Relaxed structures: Pcca BiGaO3(100) on P4/ncc Sr3SiO5(110)

2 cells of BiGaO3(100) on 1 of Sr3SiO5(110), with [001] along [1-10]; the film is strained by +4.9% and −1.2% in the plane and −1.2% along its normal. The learned potential PET-MAD placed the film on the substrate, for up to three pairs of terminations. DFT then relaxed up to 6 Å on each side of the interface, with the rest of the substrate held and the rest of the film rigid, and the same atoms of each slab alone.

The interface (28 Bi, 28 Ga, 164 O, 16 Si and 48 Sr atoms), relaxed in r2SCAN+rVV10:
284
Lattice="9.7616 0 0 0 10.7872 0 0 0 53.76" pbc="T T F"
Sr 5.077 8.151 7.053
O 7.12 8.698 7.444
O 7.098 2.834 7.585
Sr 7.771 0.193 7.734
Sr 7.636 5.139 7.891
Sr 4.956 2.614 8.224
O 5.276 6.203 8.459
O 4.321 9.67 8.654
O 0.051 0.911 8.76
O 0.006 4.439 8.793
O 6.069 0.807 9.434
O 3.73 4.256 9.629
Si 4.945 5.325 9.823
Si 4.733 10.724 9.842
Sr 8.052 2.581 10.029
Sr 1.747 2.79 9.982
O 8.455 6.396 10.03
Sr 6.831 8.172 9.97
Si 0.106 0.001 10.105
O 3.62 1.11 10.121
O 6.244 4.34 10.106
Si 9.751 5.402 10.1
Sr 2.94 8.051 10.124
O 1.29 9.719 10.289
O 8.436 10.006 10.296
O 1.313 6.277 10.414
O 4.702 6.388 11.039
O 5.005 9.794 11.164
O 0.271 1.13 11.292
O 9.517 4.33 11.329
Sr 4.853 2.706 11.781
Sr 9.745 8.091 11.76
Sr 2.423 0.048 12.381
O 7.274 2.366 12.384
O 2.456 3 12.403
Sr 7.34 5.355 12.357
O 7.282 7.873 12.436
Sr 2.447 5.46 12.488
O 2.506 8.277 12.489
Sr 7.285 10.704 12.471
Sr 0 2.697 13.054
Sr 4.881 8.09 13.054
O 4.632 0.995 13.59
O 5.129 4.399 13.59
O 0.248 6.388 13.59
O 9.513 9.792 13.59
O 1.274 0.995 14.615
O 8.488 4.399 14.615
O 3.607 6.388 14.615
O 6.154 9.792 14.615
Si 0 0 14.863
Si 4.881 0 14.863
Sr 3.071 2.697 14.863
Sr 6.69 2.697 14.863
Si 0 5.394 14.863
Si 4.881 5.394 14.863
Sr 1.81 8.09 14.863
Sr 7.952 8.09 14.863
O 8.488 0.995 15.112
O 1.274 4.399 15.112
O 6.154 6.388 15.112
O 3.607 9.792 15.112
O 5.129 0.995 16.137
O 4.632 4.399 16.137
O 9.513 6.388 16.137
O 0.248 9.792 16.137
Sr 0 2.697 16.673
Sr 4.881 8.09 16.673
Sr 7.321 0.075 17.304
O 2.44 2.415 17.304
O 7.321 2.979 17.304
Sr 2.44 5.318 17.304
Sr 7.321 5.469 17.304
O 2.44 7.809 17.304
O 7.321 8.372 17.304
Sr 2.44 10.712 17.304
Sr 4.881 2.697 17.935
Sr 0 8.09 17.935
O 9.513 0.995 18.471
O 0.248 4.399 18.471
O 5.129 6.388 18.471
O 4.632 9.792 18.471
O 6.154 0.995 19.496
O 3.607 4.399 19.496
O 8.488 6.388 19.496
O 1.274 9.792 19.496
Si 0 0 19.744
Si 4.881 0 19.744
Sr 1.81 2.697 19.744
Sr 7.952 2.697 19.744
Si 0 5.394 19.744
Si 4.881 5.394 19.744
Sr 3.071 8.09 19.744
Sr 6.69 8.09 19.744
O 3.607 0.995 19.993
O 6.154 4.399 19.993
O 1.274 6.388 19.993
O 8.488 9.792 19.993
O 0.248 0.995 21.018
O 9.513 4.399 21.018
O 4.632 6.388 21.018
O 5.129 9.792 21.018
Sr 4.879 2.708 21.502
Sr 0.006 8.102 21.531
Sr 2.443 5.45 22.14
O 7.402 7.895 22.136
Sr 7.314 10.739 22.099
Sr 2.464 0.072 22.224
O 7.332 2.437 22.222
O 2.408 2.971 22.224
Sr 7.304 5.334 22.233
O 2.385 8.31 22.168
Sr 9.752 2.688 22.849
Sr 4.876 8.093 22.864
O 4.662 1.06 23.231
O 5.075 4.309 23.297
O 0.222 6.287 23.342
O 9.529 9.979 23.403
O 6.213 9.926 24.212
O 3.552 6.244 24.403
O 6.183 6.455 24.358
Si 4.863 -0.001 24.477
O 8.51 4.305 24.518
Si 4.974 5.403 24.526
Sr 1.857 8.053 24.504
Sr 7.858 8.154 24.465
O 3.592 9.748 24.491
O 1.377 1.049 24.633
Sr 6.614 2.604 24.599
Sr 3.19 2.773 24.597
Si 9.711 5.401 24.698
Si 0.032 0.086 24.757
O 8.625 1.187 25.071
O 1.236 4.449 25.1
O 4.791 0.971 25.772
O 4.892 4.449 25.838
O 9.47 6.553 25.836
O 0.321 9.742 25.906
Sr 0.009 2.825 26.537
Sr 2.715 10.696 26.697
Sr 2.884 5.377 26.825
O 2.346 2.882 27.278
O 2.465 8.2 27.344
Sr -0.001 8.073 27.539
O 0.907 0.761 28.553
O 1.234 6.104 28.792
O 3.788 0.705 28.85
O 8.775 4.037 28.895
O 4.135 6.261 28.889
O 8.425 9.565 29.033
Bi 2.353 2.228 29.208
Bi 2.661 7.683 29.332
Bi 7.221 2.832 29.722
Ga 9.556 0.004 29.796
Ga 9.704 5.335 29.833
Bi 7.011 8.152 29.804
Ga 4.434 0.011 30.38
Ga 4.494 5.355 30.424
O 8.753 6.912 30.354
O 8.683 1.503 30.512
O 4.622 3.549 30.465
O 4.71 8.982 30.479
O 5.962 0.765 31.111
O 6.01 6.148 31.166
O 0.626 10.004 31.285
O 0.618 4.595 31.4
O 3.204 0.788 31.61
O 7.633 3.71 31.648
O 3.224 6.168 31.593
O 7.543 9.034 31.706
Bi 9.38 7.963 32.321
Bi 4.587 2.489 32.439
Bi 9.41 2.567 32.378
Ga 6.896 10.656 32.445
Ga 2 5.127 32.525
Ga 6.945 5.242 32.491
Bi 4.594 7.905 32.506
Ga 1.963 10.514 32.483
O 2.738 8.902 33.045
O 2.765 3.525 33.09
O 7.836 1.212 33.292
O 7.893 6.594 33.301
O 5.804 4.444 33.718
O 5.765 9.838 33.691
O 1.086 0.533 33.892
O 1.117 5.946 33.928
O 3.938 1.219 34.298
O 8.83 3.708 34.305
O 3.938 6.613 34.298
O 8.83 9.102 34.305
Bi 2.326 2.434 35.115
Bi 7.207 2.438 35.115
Ga 4.794 5.159 35.105
Ga 9.674 5.158 35.127
Bi 2.326 7.828 35.115
Bi 7.207 7.832 35.115
Ga 4.794 10.552 35.105
Ga 9.674 10.552 35.127
O 8.823 1.223 35.931
O 3.957 3.7 35.921
O 8.823 6.617 35.931
O 3.957 9.094 35.921
O 5.886 0.532 36.418
O 5.886 5.926 36.418
O 0.953 4.413 36.491
O 0.953 9.807 36.491
O 2.896 1.234 36.979
O 7.783 3.72 36.974
O 2.896 6.628 36.979
O 7.783 9.114 36.974
Bi 4.521 2.507 37.791
Bi 9.402 2.507 37.788
Ga 2.05 5.178 37.802
Ga 6.93 5.178 37.779
Bi 4.521 7.9 37.791
Bi 9.402 7.901 37.788
Ga 2.05 10.571 37.802
Ga 6.93 10.572 37.779
O 7.773 1.24 38.595
O 2.903 3.72 38.605
O 7.773 6.633 38.595
O 2.903 9.114 38.605
O 5.837 4.413 39.09
O 5.837 9.807 39.09
O 1.008 0.53 39.165
O 1.008 5.923 39.165
O 3.938 1.219 39.647
O 3.938 6.613 39.647
O 8.83 3.708 39.653
O 8.83 9.102 39.653
Bi 2.326 2.434 40.464
Bi 7.207 2.438 40.464
Ga 4.794 5.159 40.453
Ga 9.674 5.158 40.476
Bi 2.326 7.828 40.464
Bi 7.207 7.832 40.464
Ga 4.794 10.552 40.453
Ga 9.674 10.552 40.476
O 8.823 1.223 41.28
O 3.957 3.7 41.269
O 8.823 6.617 41.28
O 3.957 9.094 41.269
O 1.091 4.36 41.699
O 1.091 9.754 41.699
O 5.824 0.55 41.794
O 5.824 5.944 41.794
O 7.857 3.764 42.252
O 7.857 9.157 42.252
O 2.813 1.324 42.482
O 2.813 6.718 42.482
Bi 4.649 2.391 43.113
Ga 6.949 5.136 43.061
Ga 1.944 5.191 43.11
Bi 4.649 7.785 43.113
Ga 6.949 10.529 43.061
Ga 1.944 10.584 43.11
Bi 9.401 2.403 43.204
Bi 9.401 7.796 43.204
O 7.531 1.348 43.866
O 7.531 6.742 43.866
O 0.527 0.399 44.15
O 0.527 5.793 44.15
O 3.046 4.052 44.187
O 3.046 9.445 44.187
O 5.921 4.258 44.321
O 5.921 9.651 44.321
O 4.456 1.405 45.075
O 4.456 6.799 45.075
O 8.846 3.37 45.176
Ga 4.495 5.001 45.214
O 8.846 8.764 45.176
Ga 4.495 10.395 45.214
Ga 9.617 5.022 45.728
Ga 9.617 10.415 45.728
Bi 7.218 2.16 45.882
Bi 7.218 7.554 45.882
Bi 2.506 3.003 46.228
Bi 2.506 8.396 46.228
O 8.387 0.642 46.573
O 8.387 6.036 46.573
O 4.188 4.06 46.728
O 1.323 4.598 46.696
O 4.188 9.454 46.728
O 1.323 9.991 46.696

The strained slab of Pcca BiGaO3(100) alone (28 Bi, 28 Ga and 84 O atoms), relaxed in r2SCAN+rVV10:
140
Lattice="9.7616 0 0 0 10.7872 0 0 0 32" pbc="T T F"
Bi 2.912 7.749 6.963
O 4.121 0.853 7.149
O 4.331 6.293 7.129
O 1.334 0.272 7.226
O 8.865 4.364 7.239
O 8.425 9.643 7.327
O 1.444 6.447 7.443
Bi 2.459 1.932 7.637
Bi 7.485 3.03 7.907
Bi 7.231 8.172 8.085
Ga 0.103 5.522 8.233
Ga 9.6 10.703 8.183
O 8.889 1.632 8.655
Ga 4.387 5.377 8.693
O 3.933 8.854 8.672
Ga 4.334 10.656 8.657
O 4.289 3.568 8.822
O 8.746 6.913 8.826
O 5.807 0.439 9.539
O 5.916 6.074 9.508
O 2.977 0.903 9.702
O 0.695 4.562 9.711
O 0.454 10.004 9.802
O 3.176 6.222 9.917
O 7.644 3.72 9.951
O 7.569 8.987 10.058
Bi 4.624 2.555 10.728
Bi 9.395 2.571 10.715
Bi 4.458 7.835 10.714
Bi 9.421 7.963 10.73
Ga 6.928 5.249 10.803
Ga 1.91 10.55 10.806
Ga 2.025 5.115 10.868
Ga 6.89 10.55 10.858
O 2.736 8.997 11.421
O 2.833 3.543 11.454
O 7.788 1.23 11.553
O 7.878 6.563 11.656
O 5.765 4.405 12.015
O 1.083 0.592 12.234
O 5.847 9.76 12.156
O 1.136 5.93 12.261
O 3.937 1.233 12.623
O 8.83 3.722 12.629
O 3.937 6.627 12.623
O 8.83 9.116 12.629
Bi 2.325 2.448 13.44
Bi 7.207 2.452 13.44
Ga 4.794 5.173 13.429
Bi 2.325 7.842 13.44
Bi 7.207 7.846 13.44
Ga 4.794 10.566 13.429
Ga 9.674 5.172 13.452
Ga 9.674 10.566 13.452
O 3.956 3.714 14.245
O 3.956 9.108 14.245
O 8.823 1.237 14.256
O 8.823 6.631 14.256
O 5.885 0.546 14.743
O 5.885 5.939 14.743
O 0.953 4.428 14.816
O 0.953 9.821 14.816
O 2.896 1.248 15.303
O 7.783 3.734 15.299
O 2.896 6.642 15.303
O 7.783 9.128 15.299
Bi 4.52 2.521 16.116
Bi 9.402 2.521 16.112
Ga 2.049 5.192 16.127
Ga 6.929 5.192 16.103
Bi 4.52 7.914 16.116
Bi 9.402 7.915 16.112
Ga 2.049 10.585 16.127
Ga 6.929 10.586 16.103
O 7.773 1.254 16.92
O 2.902 3.734 16.93
O 7.773 6.647 16.92
O 2.902 9.128 16.93
O 5.836 4.427 17.415
O 5.836 9.82 17.415
O 1.008 0.544 17.489
O 1.008 5.938 17.489
O 3.937 1.233 17.971
O 8.83 3.722 17.978
O 3.937 6.627 17.971
O 8.83 9.116 17.978
Bi 2.325 2.448 18.788
Bi 7.207 2.452 18.788
Ga 4.794 5.173 18.778
Ga 9.674 5.172 18.8
Bi 2.325 7.842 18.788
Bi 7.207 7.846 18.788
Ga 4.794 10.566 18.778
Ga 9.674 10.566 18.8
O 8.823 1.237 19.604
O 3.956 3.714 19.594
O 8.823 6.631 19.604
O 3.956 9.108 19.594
O 1.09 4.374 20.023
O 1.09 9.768 20.023
O 5.823 0.564 20.119
O 5.823 5.958 20.119
O 7.857 3.778 20.577
O 7.857 9.171 20.577
O 2.812 1.338 20.807
O 2.812 6.732 20.807
Bi 4.648 2.405 21.437
Ga 6.948 5.15 21.386
Ga 1.944 5.205 21.435
Bi 4.648 7.798 21.437
Ga 6.948 10.543 21.386
Ga 1.944 10.598 21.435
Bi 9.4 2.417 21.529
Bi 9.4 7.81 21.529
O 7.53 1.362 22.191
O 7.53 6.756 22.191
O 0.526 0.413 22.474
O 3.045 4.066 22.511
O 0.526 5.807 22.474
O 3.045 9.459 22.511
O 5.921 4.272 22.645
O 5.921 9.665 22.645
O 4.456 1.419 23.399
O 4.456 6.813 23.399
O 8.846 3.384 23.501
Ga 4.494 5.015 23.539
O 8.846 8.778 23.501
Ga 4.494 10.409 23.539
Ga 9.617 5.036 24.052
Ga 9.617 10.43 24.052
Bi 7.218 2.174 24.206
Bi 7.218 7.568 24.206
Bi 2.506 3.017 24.553
Bi 2.506 8.41 24.553
O 8.386 0.656 24.898
O 8.386 6.05 24.898
O 1.323 4.612 25.02
O 1.323 10.005 25.02
O 4.187 4.074 25.052
O 4.187 9.468 25.052

The interface (28 Bi, 28 Ga, 164 O, 16 Si and 48 Sr atoms), relaxed in r2SCAN+rVV10:
284
Lattice="9.7616 0 0 0 10.7872 0 0 0 51.2" pbc="T T F"
O 6.823 2.917 6.644
O 7.824 8.396 6.634
Sr 7.28 5.255 6.819
Sr 7.367 10.729 6.812
Sr 4.749 2.405 7.144
Sr 0.114 7.836 7.142
O 4.971 10.264 7.446
O 9.662 4.803 7.466
O 5.175 6.287 7.647
O 9.488 0.909 7.661
O 3.806 4.108 8.675
O 1.08 9.508 8.688
Sr 6.672 8.075 8.848
Si 4.853 0.073 8.942
Sr 7.974 2.668 8.884
Si 4.896 5.316 8.913
Si 0.02 5.46 8.936
Si 9.753 10.717 8.925
Sr 1.767 2.731 9.022
O 8.55 6.54 9.03
Sr 3.108 8.113 9.023
O 6.092 1.139 9.077
O 3.524 0.998 9.182
O 1.353 6.383 9.163
O 6.298 4.517 9.264
O 8.35 9.922 9.273
O 4.945 9.66 10.045
O 9.683 4.288 10.069
O 0.391 0.925 10.173
O 4.489 6.309 10.16
Sr 4.915 2.737 10.736
Sr 9.722 8.127 10.734
Sr 2.449 0.073 11.388
O 7.398 2.451 11.407
O 2.43 2.983 11.362
Sr 7.368 5.364 11.364
Sr 2.429 5.469 11.387
O 7.244 7.842 11.398
O 2.448 8.368 11.36
Sr 7.269 10.756 11.363
Sr 0 2.697 11.998
Sr 4.881 8.09 11.998
O 4.632 0.995 12.535
O 5.129 4.399 12.535
O 0.248 6.388 12.535
O 9.513 9.792 12.535
O 1.274 0.995 13.56
O 8.488 4.399 13.56
O 3.607 6.388 13.56
O 6.154 9.792 13.56
Si 0 0 13.808
Si 4.881 0 13.808
Sr 3.071 2.697 13.808
Sr 6.69 2.697 13.808
Si 0 5.394 13.808
Si 4.881 5.394 13.808
Sr 1.81 8.09 13.808
Sr 7.952 8.09 13.808
O 8.488 0.995 14.057
O 1.274 4.399 14.057
O 6.154 6.388 14.057
O 3.607 9.792 14.057
O 5.129 0.995 15.082
O 4.632 4.399 15.082
O 9.513 6.388 15.082
O 0.248 9.792 15.082
Sr 0 2.697 15.618
Sr 4.881 8.09 15.618
Sr 7.321 0.075 16.249
O 2.44 2.415 16.249
O 7.321 2.979 16.249
Sr 2.44 5.318 16.249
Sr 7.321 5.469 16.249
O 2.44 7.809 16.249
O 7.321 8.372 16.249
Sr 2.44 10.712 16.249
Sr 4.881 2.697 16.879
Sr 0 8.09 16.879
O 9.513 0.995 17.416
O 0.248 4.399 17.416
O 5.129 6.388 17.416
O 4.632 9.792 17.416
O 6.154 0.995 18.441
O 3.607 4.399 18.441
O 8.488 6.388 18.441
O 1.274 9.792 18.441
Si 0 0 18.689
Si 4.881 0 18.689
Sr 1.81 2.697 18.689
Sr 7.952 2.697 18.689
Si 0 5.394 18.689
Si 4.881 5.394 18.689
Sr 3.071 8.09 18.689
Sr 6.69 8.09 18.689
O 3.607 0.995 18.937
O 6.154 4.399 18.937
O 1.274 6.388 18.937
O 8.488 9.792 18.937
O 0.248 0.995 19.962
O 9.513 4.399 19.962
O 4.632 6.388 19.962
O 5.129 9.792 19.962
Sr 4.958 2.661 20.445
Sr 9.661 8.063 20.588
O 2.541 2.916 21.048
O 7.301 7.832 21.023
Sr 2.465 0.037 21.072
O 7.278 2.382 21.118
Sr 2.481 5.434 21.075
Sr 7.279 5.378 21.178
O 2.366 8.281 21.171
Sr 7.368 10.679 21.182
Sr 9.716 2.676 21.705
Sr 4.959 8.098 21.754
O 5.129 4.395 22.331
O 4.705 1.023 22.368
O 9.561 9.76 22.385
O 9.602 6.686 22.913
O 8.398 4.257 23.223
O 1.253 4.418 23.19
O 1.374 1.016 23.271
Sr 3.125 2.761 23.346
O 6.211 9.778 23.31
O 3.59 6.368 23.363
Si 4.983 5.491 23.533
Sr 1.737 8.169 23.544
Si 0.033 0.083 23.553
O 8.572 1.152 23.595
Si 9.64 5.228 23.612
O 6.153 6.604 23.627
Si 4.926 10.723 23.574
Sr 6.581 2.62 23.679
O 3.652 9.681 23.669
Sr 7.993 8.269 24.217
O 4.933 0.845 24.934
O 4.822 4.587 24.879
O 0.319 10.018 24.913
Sr 9.617 2.756 25.194
O 9.744 5.235 25.244
Sr 4.726 8.036 25.298
Sr 2.48 5.206 25.397
Sr 2.538 0.266 25.531
O 2.131 2.65 25.865
O 2.439 7.471 26.138
O 6.523 9.061 26.442
O 6.411 3.123 26.637
O 8.654 7.312 26.652
O 3.824 9.649 26.918
O 8.749 1.621 27.003
Bi 5.592 4.946 27.185
Bi 5.503 0.082 27.366
O 3.546 4.543 27.444
Bi 0.127 5.898 27.52
Ga 2.731 2.888 27.628
Ga 7.604 8.321 27.732
Ga 2.865 8.269 27.756
Bi 0.27 0.177 27.874
Ga 7.717 2.8 27.917
O 3.594 1.351 28.169
O 8.283 4.587 28.168
O 8.384 9.862 28.451
O 1.398 3.383 28.763
O 4.041 7.285 28.761
O 1.575 8.989 28.868
O 6.844 7.437 29.121
O 6.917 1.992 29.328
O 5.26 4.397 29.408
O 5.102 9.911 29.446
O 9.574 6.804 29.492
O 9.682 1.159 29.681
Bi 3.431 5.582 30.005
Bi 3.292 0.227 30.165
Ga 5.501 8.189 30.17
Ga 0.697 2.779 30.341
Bi 7.922 5.613 30.338
Ga 5.696 2.882 30.396
Ga 0.729 8.19 30.35
Bi 7.85 0.022 30.482
O 4.727 1.475 31.097
O 9.585 4.235 31.077
O 4.826 6.724 31.136
O 9.572 9.559 31.175
O 1.901 7.419 31.542
O 1.878 2.034 31.563
O 6.604 8.902 31.655
O 6.646 3.63 31.767
O 8.622 1.364 32.13
O 3.753 4.269 32.123
O 8.622 6.757 32.13
O 3.753 9.662 32.123
Bi 0.484 0.094 32.94
Bi 5.365 0.09 32.94
Ga 2.897 2.814 32.93
Bi 0.484 5.487 32.94
Bi 5.365 5.484 32.94
Ga 2.897 8.208 32.93
Ga 7.779 2.814 32.952
Ga 7.779 8.207 32.952
O 3.734 1.356 33.746
O 3.734 6.75 33.746
O 8.629 4.272 33.756
O 8.629 9.666 33.756
O 1.805 3.581 34.243
O 1.805 8.975 34.243
O 6.738 2.069 34.316
O 6.738 7.463 34.316
O 9.669 1.376 34.799
O 4.795 4.283 34.804
O 9.669 6.77 34.799
O 4.795 9.677 34.804
Bi 3.17 0.162 35.616
Bi 8.05 0.163 35.613
Ga 0.761 2.834 35.603
Ga 5.641 2.833 35.627
Bi 3.17 5.556 35.616
Bi 8.05 5.557 35.613
Ga 0.761 8.227 35.603
Ga 5.641 8.227 35.627
O 4.788 1.376 36.43
O 9.68 4.289 36.42
O 4.788 6.769 36.43
O 9.68 9.682 36.42
O 1.854 2.069 36.915
O 1.854 7.462 36.915
O 6.683 3.579 36.989
O 6.683 8.973 36.989
O 8.622 1.364 37.478
O 3.753 4.269 37.472
O 8.622 6.757 37.478
O 3.753 9.662 37.472
Bi 0.484 0.094 38.289
Bi 5.365 0.09 38.288
Ga 2.897 2.814 38.278
Ga 7.779 2.814 38.301
Bi 0.484 5.487 38.289
Bi 5.365 5.484 38.288
Ga 2.897 8.208 38.278
Ga 7.779 8.207 38.301
O 3.734 1.356 39.094
O 8.629 4.272 39.104
O 3.734 6.75 39.094
O 8.629 9.666 39.104
O 6.6 2.016 39.523
O 6.6 7.409 39.523
O 1.867 3.6 39.619
O 1.867 8.993 39.619
O 9.595 1.419 40.077
O 9.595 6.813 40.077
O 4.878 4.374 40.307
O 4.878 9.767 40.307
Bi 3.042 0.047 40.937
Ga 0.742 2.791 40.886
Ga 5.746 2.846 40.935
Bi 3.042 5.44 40.937
Ga 0.742 8.185 40.886
Ga 5.746 8.24 40.935
Bi 8.052 0.058 41.029
Bi 8.052 5.452 41.029
O 0.16 4.398 41.691
O 0.16 9.791 41.691
O 4.645 1.707 42.012
O 7.164 3.449 41.975
O 4.645 7.101 42.012
O 7.164 8.842 41.975
O 1.77 1.913 42.145
O 1.77 7.307 42.145
O 3.235 4.454 42.899
O 3.235 9.848 42.899
O 8.606 1.026 43.001
Ga 3.196 2.657 43.039
O 8.606 6.42 43.001
Ga 3.196 8.051 43.039
Ga 7.836 2.678 43.553
Ga 7.836 8.071 43.553
Bi 0.473 5.209 43.706
Bi 0.473 10.603 43.706
Bi 5.185 0.659 44.053
Bi 5.185 6.052 44.053
O 9.066 3.692 44.398
O 9.066 9.085 44.398
O 6.368 2.253 44.52
O 6.368 7.647 44.52
O 3.503 1.716 44.553
O 3.503 7.109 44.553
